Relaxed point defects in CdZnGe2O6 (R-3)

Each is one defect in a periodic cell, named by the atoms that it adds and removes. Nearby atoms may have rearranged, and its site needn't be the most stable one. Unless it was free, the lattice is the bulk crystal's, which may come from another functional.

One O vacancy (Cd8Ge16O47Zn8, charge +2), loosely relaxed in r2SCAN:
79
Lattice="-10.0792 0 0 -5.0396 -8.7289 0 -5.0396 -2.9096 9.631" pbc="T T T"
Zn -7.629 -7.312 0.435
Zn -10 -2.872 0.402
Zn -12.608 -7.275 0.507
Zn -5.05 -2.908 0.464
O -13.482 -8.915 1.248
O -8.453 -8.935 1.245
O -5.748 -7.335 1.16
O -5.9 -4.573 1.223
O -10.834 -4.536 1.199
O -3.19 -2.884 1.234
O -6.023 -1.343 1.228
O -10.758 -7.196 1.269
O -8.485 -5.728 1.286
O -8.207 -2.855 1.255
O -11.074 -1.424 1.272
O -13.592 -5.623 1.506
Ge -12.407 -4.322 2.05
Ge -15.132 -8.821 2.176
Ge -10.101 -8.742 2.168
Ge -5.189 -5.995 2.242
Ge -7.546 -4.352 2.183
Ge -10.021 -5.849 2.436
Ge -7.546 -1.464 2.416
Ge -2.569 -1.464 2.413
O -14.6 -7.331 3.338
O -6.551 -9.001 3.379
O -11.582 -8.947 3.368
O -9.498 -7.352 3.385
O -11.664 -5.503 3.36
O -6.522 -5.517 3.395
O -9.03 -4.588 3.397
O -12.226 -3.05 3.424
O -6.95 -2.972 3.366
O -9.14 -1.218 3.38
O -4.142 -1.23 3.361
Cd -12.611 -7.272 4.3
Cd -10.133 -2.916 4.325
Cd -7.519 -7.268 4.352
Cd -5.062 -2.858 4.445
Cd -15.105 -8.746 5.306
Cd -10.07 -8.674 5.292
Cd -7.606 -4.348 5.328
Cd -12.543 -4.35 5.398
O -13.142 -8.651 6.24
O -13.556 -6.07 6.205
O -5.591 -4.286 6.224
O -16.061 -10.452 6.269
O -10.984 -10.406 6.3
O -8.121 -8.679 6.297
O -16.145 -7.065 6.255
O -11.108 -7.018 6.254
O -8.495 -6.1 6.269
O -10.585 -4.291 6.257
O -13.626 -2.686 6.293
O -8.583 -2.651 6.262
Ge -17.627 -10.174 7.239
Ge -12.598 -10.158 7.2
Ge -15.131 -5.81 7.18
Ge -10.072 -5.805 7.219
Ge -12.602 -7.248 7.432
Ge -7.555 -7.27 7.465
Ge -10.065 -2.892 7.47
Ge -5.04 -2.896 7.491
O -14.134 -10.282 8.403
O -9.084 -10.297 8.442
O -16.992 -8.779 8.449
O -11.963 -8.77 8.383
O -14.244 -7.074 8.358
O -9.204 -7.083 8.414
O -11.628 -5.918 8.379
O -6.578 -5.924 8.374
O -14.449 -4.428 8.378
O -9.407 -4.42 8.397
O -11.716 -2.716 8.401
O -6.695 -2.73 8.382
Zn -10.122 -8.715 8.939
Zn -15.115 -8.709 9.101
Zn -7.556 -4.364 9.11
Zn -12.58 -4.342 9.138

One Cd vacancy (Cd7Ge16O48Zn8, charge -1, atomic moments summing to 0.9 μB), relaxed in r2SCAN:
79
Lattice="-10.0792 0 0 -5.0396 -8.7289 0 -5.0396 -2.9096 9.631" pbc="T T T"
Zn -12.549 -7.256 0.488
Zn -7.595 -7.243 0.483
Zn -10.085 -2.959 0.487
Zn -5.035 -2.908 0.486
O -13.453 -8.874 1.177
O -8.408 -8.926 1.203
O -5.746 -7.21 1.179
O -13.602 -5.713 1.207
O -5.941 -4.516 1.239
O -3.187 -2.888 1.238
O -8.219 -2.816 1.207
O -11.035 -1.369 1.18
O -5.977 -1.319 1.239
O -10.703 -7.206 1.259
O -8.556 -5.667 1.26
O -10.967 -4.58 1.261
Ge -15.118 -8.727 2.157
Ge -10.024 -8.707 2.181
Ge -12.607 -4.421 2.182
Ge -7.599 -4.328 2.182
Ge -5.088 -5.799 2.375
Ge -2.509 -1.504 2.37
Ge -7.515 -1.418 2.371
Ge -10.073 -5.818 2.482
O -6.509 -9.06 3.302
O -14.668 -7.291 3.302
O -4.041 -4.588 3.346
O -12.015 -3.015 3.349
O -6.991 -2.931 3.346
O -4.082 -1.207 3.343
O -9.056 -1.111 3.3
O -11.539 -8.896 3.351
O -9.372 -7.316 3.373
O -11.723 -5.681 3.374
O -6.68 -5.541 3.354
O -9.135 -4.457 3.372
Cd -5.038 -2.908 4.341
Cd -12.886 -7.489 4.436
Cd -7.219 -7.417 4.438
Cd -10.126 -2.54 4.44
Cd -10.056 -8.634 5.241
Cd -12.531 -4.43 5.241
Cd -7.651 -4.395 5.24
O -10.998 -10.406 6.228
O -5.648 -4.317 6.232
O -13.593 -2.731 6.231
O -16.023 -10.416 6.336
O -13.205 -8.661 6.332
O -8.133 -8.688 6.285
O -16.138 -7.096 6.338
O -11.118 -7.045 6.288
O -13.536 -6.069 6.284
O -8.507 -6.105 6.289
O -10.627 -4.302 6.293
O -8.57 -2.703 6.286
Ge -17.631 -10.196 7.204
Ge -12.597 -10.165 7.196
Ge -15.135 -5.827 7.199
Ge -10.085 -5.819 7.234
Ge -5.042 -2.908 7.405
Ge -12.615 -7.275 7.48
Ge -7.557 -7.286 7.478
Ge -10.073 -2.899 7.484
O -9.107 -10.319 8.347
O -14.469 -4.418 8.344
O -6.676 -2.724 8.344
O -14.119 -10.304 8.433
O -16.991 -8.811 8.437
O -11.926 -8.79 8.422
O -14.254 -7.069 8.438
O -9.217 -7.107 8.414
O -11.63 -5.926 8.414
O -6.592 -5.932 8.42
O -9.401 -4.43 8.416
O -11.729 -2.737 8.423
Zn -10.068 -8.767 9.118
Zn -15.122 -8.725 9.123
Zn -12.647 -4.359 9.113
Zn -7.534 -4.332 9.114

One Zn vacancy (Cd8Ge16O48Zn7, charge -1, atomic moments summing to 0.9 μB), relaxed in r2SCAN:
79
Lattice="-10.0792 0 0 -5.0396 -8.7289 0 -5.0396 -2.9096 9.631" pbc="T T T"
Zn -12.457 -7.175 0.415
Zn -7.728 -7.206 0.401
Zn -10.05 -3.09 0.412
Zn -5.034 -2.909 0.496
O -13.44 -8.866 1.217
O -8.418 -8.908 1.242
O -5.762 -7.206 1.214
O -13.575 -5.715 1.243
O -8.229 -2.84 1.245
O -11.031 -1.386 1.217
O -10.738 -7.255 1.308
O -8.501 -5.677 1.307
O -10.988 -4.527 1.31
O -5.909 -4.532 1.259
O -3.193 -2.854 1.257
O -6.005 -1.344 1.258
Ge -15.118 -8.731 2.116
Ge -10.067 -8.733 2.199
Ge -12.6 -4.373 2.201
Ge -7.561 -4.361 2.2
Ge -10.074 -5.82 2.357
Ge -5.05 -5.83 2.4
Ge -2.502 -1.459 2.4
Ge -7.559 -1.441 2.401
O -6.52 -8.953 3.341
O -14.572 -7.337 3.338
O -9.143 -1.174 3.34
O -11.569 -8.97 3.4
O -9.508 -7.322 3.392
O -11.656 -5.563 3.395
O -6.603 -5.539 3.401
O -9.064 -4.58 3.395
O -4.02 -4.597 3.368
O -12.06 -2.954 3.4
O -7.007 -2.952 3.372
O -4.086 -1.189 3.371
Cd -12.61 -7.279 4.323
Cd -7.548 -7.283 4.328
Cd -10.077 -2.899 4.326
Cd -5.037 -2.912 4.322
Cd -15.114 -8.733 5.293
Cd -10.092 -8.709 5.3
Cd -12.571 -4.369 5.303
Cd -7.572 -4.381 5.301
O -11.026 -10.454 6.235
O -8.116 -8.668 6.22
O -13.532 -6.097 6.215
O -5.592 -4.321 6.23
O -13.621 -2.685 6.23
O -8.593 -2.689 6.222
O -16.051 -10.452 6.264
O -13.153 -8.671 6.258
O -16.146 -7.066 6.261
O -11.105 -7.05 6.294
O -8.499 -6.089 6.292
O -10.63 -4.307 6.296
Ge -17.645 -10.176 7.198
Ge -12.607 -10.19 7.204
Ge -15.108 -5.824 7.196
Ge -10.08 -5.818 7.246
Ge -5.038 -2.913 7.428
Ge -12.614 -7.271 7.478
Ge -7.555 -7.285 7.479
Ge -10.073 -2.896 7.49
O -14.434 -4.409 8.347
O -14.078 -10.364 8.373
O -9.128 -10.301 8.352
O -17.058 -8.818 8.388
O -11.928 -8.794 8.39
O -9.219 -7.108 8.412
O -14.225 -7.013 8.382
O -11.625 -5.92 8.413
O -6.579 -5.933 8.385
O -9.392 -4.437 8.414
O -6.666 -2.755 8.353
O -11.737 -2.732 8.389
Zn -10.088 -8.758 9.152
Zn -7.525 -4.355 9.153
Zn -12.624 -4.343 9.152

One Ge vacancy (Cd8Ge15O48Zn8, charge -4), loosely relaxed in r2SCAN:
79
Lattice="-10.0792 0 0 -5.0396 -8.7289 0 -5.0396 -2.9096 9.631" pbc="T T T"
Zn -10.076 -5.818 0.119
Zn -12.65 -7.319 0.499
Zn -7.491 -7.303 0.502
Zn -10.087 -2.842 0.498
Zn -5.036 -2.912 0.625
O -10.864 -7.372 1.122
O -8.334 -5.725 1.118
O -11.028 -4.36 1.123
O -13.517 -8.983 1.212
O -5.618 -7.218 1.211
O -5.853 -4.582 1.201
O -3.182 -2.784 1.201
O -6.074 -1.369 1.201
O -11.096 -1.263 1.212
O -8.47 -8.844 1.256
O -13.496 -5.705 1.259
O -8.264 -2.916 1.256
Ge -15.119 -8.733 2.185
Ge -10.17 -8.64 2.195
Ge -7.592 -4.492 2.196
Ge -12.473 -4.336 2.195
Ge -4.941 -5.817 2.395
Ge -7.602 -1.543 2.395
Ge -2.571 -1.377 2.395
O -6.582 -8.817 3.336
O -14.425 -7.356 3.338
O -4.024 -4.502 3.304
O -6.923 -2.998 3.302
O -9.233 -1.295 3.337
O -4.17 -1.238 3.302
O -11.698 -9.049 3.36
O -6.474 -5.611 3.358
O -12.067 -2.809 3.361
O -9.772 -7.493 3.563
O -11.678 -5.254 3.563
O -8.786 -4.719 3.562
Cd -12.323 -7.153 4.162
Cd -7.808 -7.099 4.163
Cd -10.111 -3.217 4.159
Cd -5.038 -2.912 4.341
Cd -15.119 -8.733 5.22
Cd -10.096 -8.777 5.316
Cd -7.514 -4.358 5.317
Cd -12.629 -4.332 5.317
O -16.059 -10.457 6.221
O -13.154 -8.681 6.221
O -16.143 -7.056 6.222
O -11.032 -10.48 6.284
O -8.121 -8.691 6.257
O -11.106 -7.053 6.285
O -13.546 -6.083 6.257
O -8.501 -6.095 6.286
O -10.632 -4.316 6.286
O -5.57 -4.315 6.284
O -13.637 -2.669 6.283
O -8.573 -2.69 6.256
Ge -17.604 -10.161 7.225
Ge -12.641 -10.17 7.225
Ge -15.116 -5.865 7.225
Ge -10.081 -5.822 7.246
Ge -12.626 -7.284 7.433
Ge -7.54 -7.295 7.434
Ge -10.073 -2.884 7.433
Ge -5.039 -2.912 7.491
O -11.89 -8.794 8.32
O -6.604 -5.902 8.322
O -11.748 -2.77 8.321
O -14.163 -10.278 8.374
O -9.107 -10.289 8.411
O -16.942 -8.789 8.374
O -14.258 -7.125 8.372
O -9.192 -7.103 8.395
O -11.635 -5.95 8.395
O -14.437 -4.433 8.412
O -9.416 -4.412 8.394
O -6.697 -2.743 8.412
Zn -10.096 -8.687 9.165
Zn -12.554 -4.376 9.167
Zn -7.593 -4.399 9.166

One Ge vacancy (Cd8Ge15O48Zn8, charge -3, atomic moments summing to 0.9 μB), loosely relaxed in r2SCAN:
79
Lattice="-10.0792 0 0 -5.0396 -8.7289 0 -5.0396 -2.9096 9.631" pbc="T T T"
Zn -10.089 -5.822 0.044
Zn -12.644 -7.31 0.496
Zn -7.504 -7.307 0.49
Zn -10.085 -2.847 0.49
Zn -5.034 -2.904 0.568
O -10.853 -7.36 1.126
O -8.36 -5.722 1.113
O -11.027 -4.373 1.11
O -13.51 -8.971 1.221
O -5.636 -7.209 1.223
O -5.857 -4.561 1.221
O -3.192 -2.796 1.215
O -6.064 -1.377 1.23
O -11.09 -1.273 1.218
O -8.464 -8.858 1.254
O -13.515 -5.698 1.261
O -8.253 -2.904 1.257
Ge -7.582 -4.483 2.146
Ge -15.12 -8.73 2.181
Ge -10.154 -8.638 2.185
Ge -12.479 -4.333 2.168
Ge -4.959 -5.815 2.406
Ge -7.597 -1.523 2.403
Ge -2.565 -1.388 2.399
O -6.565 -8.849 3.345
O -14.45 -7.347 3.349
O -4.01 -4.529 3.34
O -9.215 -1.272 3.346
O -4.161 -1.225 3.322
O -11.67 -9.038 3.373
O -6.517 -5.591 3.362
O -6.994 -3.016 3.355
O -12.065 -2.833 3.359
O -9.712 -7.47 3.542
O -11.673 -5.284 3.529
O -8.847 -4.677 3.51
Cd -12.368 -7.165 4.184
Cd -7.739 -7.165 4.211
Cd -10.117 -3.116 4.224
Cd -5.048 -2.91 4.333
Cd -15.111 -8.727 5.245
Cd -10.094 -8.767 5.311
Cd -7.519 -4.379 5.323
Cd -12.623 -4.336 5.31
O -16.054 -10.461 6.223
O -13.146 -8.683 6.22
O -16.149 -7.053 6.218
O -11.025 -10.477 6.281
O -8.122 -8.692 6.263
O -11.109 -7.051 6.276
O -13.542 -6.084 6.254
O -8.502 -6.099 6.277
O -10.629 -4.316 6.276
O -5.573 -4.316 6.28
O -13.632 -2.676 6.281
O -8.57 -2.702 6.255
Ge -17.606 -10.168 7.224
Ge -12.63 -10.172 7.221
Ge -15.116 -5.862 7.221
Ge -10.083 -5.824 7.235
Ge -12.625 -7.286 7.435
Ge -7.538 -7.297 7.441
Ge -10.072 -2.888 7.443
Ge -5.036 -2.913 7.485
O -11.89 -8.793 8.331
O -6.606 -5.903 8.323
O -11.743 -2.771 8.33
O -14.156 -10.281 8.371
O -9.1 -10.296 8.412
O -16.939 -8.794 8.376
O -14.26 -7.128 8.369
O -9.194 -7.102 8.393
O -11.632 -5.951 8.393
O -14.441 -4.438 8.41
O -9.416 -4.42 8.395
O -6.694 -2.74 8.409
Zn -10.086 -8.699 9.159
Zn -12.562 -4.377 9.162
Zn -7.586 -4.392 9.161

One interstitial O atom (Cd8Ge16O49Zn8, charge -2), loosely relaxed in r2SCAN:
81
Lattice="-10.0792 0 0 -5.0396 -8.7289 0 -5.0396 -2.9096 9.631" pbc="T T T"
Zn -5.036 -2.907 0.304
Zn -12.638 -7.239 0.44
Zn -10.088 -2.86 0.464
Zn -7.57 -7.237 0.591
O -13.474 -8.872 1.248
O -8.413 -8.901 1.178
O -10.769 -7.2 1.162
O -13.631 -5.682 1.173
O -8.578 -5.642 1.237
O -10.959 -4.489 1.155
O -5.958 -4.5 1.207
O -8.243 -2.808 1.234
O -3.191 -2.778 1.208
O -6.013 -1.338 1.194
O -5.718 -7.219 1.262
O -11.025 -1.308 1.271
Ge -10.07 -8.709 2.097
Ge -12.632 -4.328 2.061
Ge -15.116 -8.698 2.196
Ge -7.583 -4.333 2.166
Ge -5.064 -5.783 2.348
Ge -10.114 -5.783 2.385
Ge -7.55 -1.431 2.387
Ge -2.507 -1.426 2.397
O -9.439 -7.311 3.197
O -11.769 -5.552 3.152
O -11.558 -8.924 3.313
O -6.651 -5.542 3.34
O -4.054 -4.53 3.297
O -12.052 -2.951 3.328
O -4.095 -1.14 3.331
O -6.54 -8.922 3.385
O -14.571 -7.277 3.372
O -9.094 -4.542 3.36
O -7.001 -2.936 3.358
O -9.121 -1.15 3.388
Cd -12.618 -7.263 4.31
Cd -5.008 -2.85 4.318
Cd -7.599 -7.26 4.385
Cd -10.116 -2.88 4.355
Cd -12.574 -4.483 5.204
Cd -15.051 -8.707 5.32
Cd -10.172 -8.595 5.254
O -10.859 -6.392 5.277
Cd -7.529 -4.346 5.291
O -11.01 -10.481 6.248
O -16.05 -10.399 6.246
O -5.523 -4.364 6.202
O -13.586 -2.726 6.22
O -8.58 -2.699 6.24
O -13.1 -8.721 6.334
O -8.147 -8.647 6.27
O -16.116 -7.075 6.28
O -13.474 -6.182 6.311
O -8.436 -6.068 6.31
O -10.682 -4.195 6.262
Ge -10.2 -5.922 6.935
Ge -17.646 -10.169 7.17
O -10.787 -7.743 7.183
Ge -15.061 -5.849 7.213
Ge -12.599 -10.267 7.269
Ge -5.018 -2.94 7.408
Ge -7.534 -7.251 7.52
Ge -10.106 -2.93 7.465
Ge -12.576 -7.402 7.612
O -9.118 -10.306 8.349
O -11.669 -5.876 8.313
O -9.456 -4.448 8.348
O -6.668 -2.861 8.325
O -14.198 -10.365 8.375
O -16.948 -8.811 8.373
O -14.242 -7.135 8.434
O -6.496 -5.907 8.389
O -14.412 -4.432 8.368
O -11.763 -2.701 8.374
O -12.131 -9.012 8.644
O -8.974 -7.005 8.598
Zn -10.092 -8.643 8.888
Zn -15.117 -8.779 9.146
Zn -7.639 -4.415 9.076
Zn -12.579 -4.333 9.101

One interstitial O atom (Cd8Ge16O49Zn8, charge -1, atomic moments summing to 0.9 μB), loosely relaxed in r2SCAN:
81
Lattice="-10.0792 0 0 -5.0396 -8.7289 0 -5.0396 -2.9096 9.631" pbc="T T T"
Zn -12.634 -7.247 0.447
Zn -5.021 -2.9 0.404
Zn -7.555 -7.242 0.548
Zn -10.086 -2.885 0.471
O -13.473 -8.88 1.235
O -8.41 -8.908 1.175
O -10.762 -7.195 1.173
O -5.708 -7.217 1.242
O -13.595 -5.683 1.197
O -8.557 -5.656 1.229
O -10.953 -4.511 1.187
O -5.934 -4.507 1.207
O -8.235 -2.818 1.226
O -3.177 -2.81 1.219
O -6.016 -1.331 1.191
O -11.031 -1.325 1.253
Ge -10.066 -8.711 2.091
Ge -12.607 -4.347 2.112
Ge -15.121 -8.71 2.175
Ge -7.569 -4.339 2.159
Ge -5.052 -5.794 2.347
Ge -10.085 -5.795 2.378
Ge -7.553 -1.433 2.383
Ge -2.505 -1.441 2.394
O -9.442 -7.322 3.226
O -11.7 -5.547 3.248
O -11.557 -8.92 3.309
O -6.631 -5.533 3.337
O -4.026 -4.566 3.323
O -12.047 -2.955 3.347
O -6.996 -2.935 3.348
O -4.106 -1.168 3.314
O -6.544 -8.932 3.371
O -14.588 -7.293 3.362
O -9.071 -4.557 3.362
O -9.124 -1.154 3.375
Cd -12.652 -7.283 4.288
Cd -10.098 -2.885 4.338
Cd -5.015 -2.892 4.308
Cd -7.565 -7.248 4.362
Cd -10.105 -8.697 5.193
Cd -15.088 -8.72 5.303
Cd -12.592 -4.434 5.254
Cd -7.536 -4.338 5.28
O -10.879 -6.479 5.384
O -11.027 -10.475 6.241
O -16.063 -10.416 6.247
O -5.544 -4.347 6.211
O -13.607 -2.7 6.224
O -8.592 -2.693 6.238
O -13.14 -8.704 6.318
O -8.137 -8.64 6.262
O -16.12 -7.064 6.274
O -13.485 -6.159 6.304
O -8.44 -6.056 6.302
O -10.662 -4.236 6.271
O -10.844 -7.707 7.019
Ge -10.123 -5.871 7.093
Ge -17.653 -10.162 7.178
Ge -12.607 -10.241 7.243
Ge -15.084 -5.83 7.213
Ge -5.033 -2.923 7.413
Ge -7.537 -7.247 7.495
Ge -10.107 -2.911 7.456
Ge -12.616 -7.367 7.575
O -9.13 -10.282 8.345
O -11.659 -5.897 8.322
O -6.68 -2.816 8.336
O -14.186 -10.342 8.376
O -16.969 -8.792 8.377
O -14.262 -7.117 8.431
O -6.528 -5.908 8.392
O -14.424 -4.422 8.364
O -9.451 -4.437 8.362
O -11.763 -2.701 8.375
O -9.07 -6.992 8.523
O -12.085 -8.947 8.597
Zn -10.111 -8.643 8.898
Zn -15.132 -8.769 9.143
Zn -7.617 -4.383 9.098
Zn -12.586 -4.342 9.105

One interstitial Cd atom (Cd9Ge16O48Zn8, charge +2), relaxed in r2SCAN:
81
Lattice="-10.0792 0 0 -5.0396 -8.7289 0 -5.0396 -2.9096 9.631" pbc="T T T"
Zn -12.607 -7.267 0.467
Zn -7.553 -7.287 0.466
Zn -10.063 -2.9 0.466
Zn -5.032 -2.907 0.672
O -10.711 -7.262 1.124
O -8.502 -5.646 1.125
O -11.009 -4.543 1.125
O -8.39 -8.922 1.242
O -13.603 -5.726 1.242
O -8.23 -2.805 1.244
O -13.46 -8.876 1.252
O -5.733 -7.217 1.252
O -5.917 -4.542 1.261
O -3.176 -2.854 1.261
O -11.031 -1.358 1.253
O -6.01 -1.327 1.261
Ge -10.037 -8.729 2.145
Ge -10.073 -5.817 2.116
Ge -12.615 -4.398 2.146
Ge -7.575 -4.329 2.145
Ge -15.116 -8.728 2.168
Ge -5.077 -5.821 2.419
Ge -2.49 -1.488 2.42
Ge -7.537 -1.413 2.421
O -9.409 -7.255 3.233
O -11.652 -5.679 3.233
O -9.167 -4.524 3.235
O -6.489 -9.046 3.401
O -11.51 -8.896 3.376
O -14.669 -7.312 3.401
O -6.69 -5.518 3.376
O -4.011 -4.613 3.372
O -12.028 -3.038 3.377
O -7.027 -2.945 3.372
O -4.074 -1.169 3.371
O -9.073 -1.095 3.401
Cd -7.435 -7.355 4.302
Cd -12.732 -7.335 4.302
Cd -5.038 -2.909 4.264
Cd -10.065 -2.761 4.301
Cd -10.078 -5.821 4.813
Cd -10.09 -8.877 5.324
Cd -12.718 -4.28 5.326
Cd -7.425 -4.301 5.325
Cd -15.118 -8.729 5.363
O -11.083 -10.541 6.226
O -8.128 -8.599 6.25
O -5.488 -4.324 6.226
O -13.668 -2.59 6.225
O -16.083 -10.468 6.256
O -13.129 -8.69 6.255
O -16.144 -7.025 6.255
O -13.465 -6.117 6.251
O -8.646 -2.738 6.25
O -10.988 -7.114 6.392
O -8.503 -5.958 6.392
O -10.743 -4.382 6.391
Ge -12.618 -10.222 7.207
Ge -17.666 -10.148 7.207
Ge -15.078 -5.815 7.207
Ge -12.58 -7.306 7.482
Ge -7.541 -7.239 7.481
Ge -10.081 -5.82 7.509
Ge -10.119 -2.908 7.481
Ge -5.04 -2.908 7.459
O -14.146 -10.31 8.365
O -9.125 -10.279 8.375
O -16.98 -8.783 8.366
O -11.926 -8.831 8.384
O -14.238 -7.093 8.366
O -6.552 -5.911 8.384
O -14.423 -4.419 8.375
O -6.697 -2.76 8.375
O -11.766 -2.716 8.384
O -9.146 -7.094 8.502
O -11.653 -5.989 8.5
O -9.444 -4.374 8.501
Zn -15.123 -8.729 8.951
Zn -10.092 -8.737 9.161
Zn -7.549 -4.369 9.161
Zn -12.604 -4.349 9.162

One interstitial Zn atom (Cd8Ge16O48Zn9, charge +2), relaxed in r2SCAN:
81
Lattice="-10.0792 0 0 -5.0396 -8.7289 0 -5.0396 -2.9096 9.631" pbc="T T T"
Zn -12.618 -7.278 0.471
Zn -7.561 -7.295 0.469
Zn -10.077 -2.904 0.472
Zn -5.043 -2.913 0.631
O -13.47 -8.907 1.231
O -10.736 -7.25 1.194
O -5.724 -7.212 1.228
O -8.519 -5.678 1.197
O -10.995 -4.544 1.198
O -5.917 -4.55 1.249
O -3.19 -2.852 1.247
O -11.062 -1.354 1.232
O -6.027 -1.343 1.249
O -8.433 -8.901 1.262
O -13.571 -5.722 1.267
O -8.25 -2.854 1.263
Ge -15.127 -8.735 2.149
Ge -10.078 -8.743 2.174
Ge -10.083 -5.823 2.214
Ge -12.616 -4.376 2.176
Ge -7.564 -4.359 2.173
Ge -5.06 -5.826 2.412
Ge -2.517 -1.474 2.413
Ge -7.559 -1.445 2.413
O -6.512 -9.017 3.374
O -11.551 -8.935 3.375
O -14.643 -7.328 3.373
O -9.504 -7.255 3.369
O -11.613 -5.621 3.374
O -6.659 -5.537 3.372
O -9.145 -4.609 3.377
O -4.015 -4.608 3.378
O -12.051 -3.004 3.375
O -7.033 -2.966 3.377
O -4.097 -1.176 3.377
O -9.109 -1.131 3.374
Cd -12.712 -7.333 4.296
Cd -7.476 -7.342 4.294
Cd -5.05 -2.916 4.298
Cd -10.08 -2.805 4.293
Zn -10.092 -5.828 4.811
Cd -10.098 -8.852 5.327
Cd -15.132 -8.741 5.326
Cd -12.704 -4.315 5.327
Cd -7.47 -4.327 5.325
O -16.084 -10.483 6.245
O -11.07 -10.525 6.249
O -13.148 -8.693 6.243
O -8.129 -8.654 6.248
O -16.166 -7.047 6.242
O -11.036 -7.048 6.245
O -13.522 -6.121 6.248
O -8.567 -6.039 6.248
O -5.538 -4.329 6.249
O -8.63 -2.722 6.247
O -13.669 -2.641 6.249
O -10.677 -4.403 6.251
Ge -17.664 -10.184 7.209
Ge -12.622 -10.213 7.208
Ge -15.119 -5.831 7.209
Ge -12.619 -7.299 7.447
Ge -7.563 -7.28 7.447
Ge -10.096 -5.834 7.408
Ge -10.105 -2.916 7.447
Ge -5.054 -2.922 7.474
O -14.154 -10.315 8.371
O -9.119 -10.302 8.391
O -16.991 -8.806 8.375
O -11.931 -8.804 8.359
O -14.265 -7.108 8.373
O -9.185 -7.113 8.424
O -11.661 -5.982 8.422
O -6.608 -5.934 8.356
O -14.456 -4.445 8.394
O -9.445 -4.408 8.428
O -11.749 -2.758 8.361
O -6.71 -2.751 8.391
Zn -15.139 -8.744 8.993
Zn -10.104 -8.75 9.153
Zn -12.617 -4.367 9.152
Zn -7.564 -4.378 9.152

One interstitial Ge atom (Cd8Ge17O48Zn8, charge +4), loosely relaxed in r2SCAN:
81
Lattice="-10.0792 0 0 -5.0396 -8.7289 0 -5.0396 -2.9096 9.631" pbc="T T T"
Zn -10.09 -0.008 0.024
Ge -7.689 -7.195 0.385
Zn -5.089 -2.862 0.53
Zn -12.572 -7.223 0.553
Zn -10.133 -3 0.561
O -8.377 -8.726 1.206
O -5.979 -7.263 1.233
O -10.757 -7.19 1.236
O -8.507 -5.777 1.212
O -13.704 -5.716 1.207
O -11.019 -4.601 1.218
O -5.969 -4.509 1.231
O -8.281 -2.78 1.241
O -3.194 -2.775 1.197
O -6.09 -1.28 1.244
O -10.983 -1.312 1.349
O -13.609 -8.787 1.369
Ge -10.137 -8.678 2.178
Ge -12.659 -4.359 2.15
Ge -7.601 -4.325 2.171
Ge -5.121 -5.749 2.422
Ge -2.527 -1.455 2.421
Ge -15.172 -8.755 2.534
Ge -10.171 -5.826 2.457
Ge -7.598 -1.428 2.459
O -9.133 -4.547 3.275
O -4.061 -4.545 3.331
O -12.068 -2.972 3.329
O -4.129 -1.139 3.262
O -11.615 -8.914 3.383
O -9.563 -7.302 3.385
O -14.688 -7.238 3.422
O -11.763 -5.571 3.355
O -6.698 -5.517 3.354
O -7.074 -2.946 3.382
O -6.617 -8.997 3.516
O -9.118 -1.163 3.556
Cd -5.076 -2.854 4.181
Cd -12.668 -7.283 4.396
Cd -7.604 -7.224 4.375
Cd -10.158 -2.931 4.402
Cd -10.097 -8.709 5.274
Cd -12.665 -4.388 5.262
Cd -7.623 -4.328 5.27
Cd -15.162 -8.711 5.486
O -13.623 -2.602 6.134
O -11.125 -10.462 6.207
O -5.622 -4.337 6.195
O -8.17 -8.647 6.296
O -11.147 -7.117 6.347
O -16.199 -7.028 6.297
O -13.572 -6.09 6.311
O -8.538 -6.036 6.29
O -10.731 -4.314 6.311
O -16.069 -10.442 6.362
O -13.19 -8.672 6.386
O -8.66 -2.717 6.385
Ge -12.652 -10.208 7.213
Ge -17.681 -10.149 7.229
Ge -15.159 -5.812 7.232
Ge -10.136 -5.826 7.224
Ge -5.032 -2.899 7.165
Ge -12.656 -7.253 7.519
Ge -7.606 -7.242 7.47
Ge -10.176 -2.936 7.525
O -9.259 -10.305 8.325
O -14.446 -4.315 8.33
O -17.07 -8.782 8.431
O -9.21 -7.019 8.423
O -11.647 -5.992 8.448
O -6.572 -5.915 8.429
O -14.289 -7.065 8.454
O -9.538 -4.413 8.459
O -6.76 -2.756 8.469
O -11.831 -2.699 8.453
O -14.105 -10.267 8.567
O -11.985 -8.92 8.572
Zn -15.25 -8.671 9.134
Zn -10.057 -8.599 9.106
Zn -7.701 -4.462 9.052
Zn -12.56 -4.424 9.126
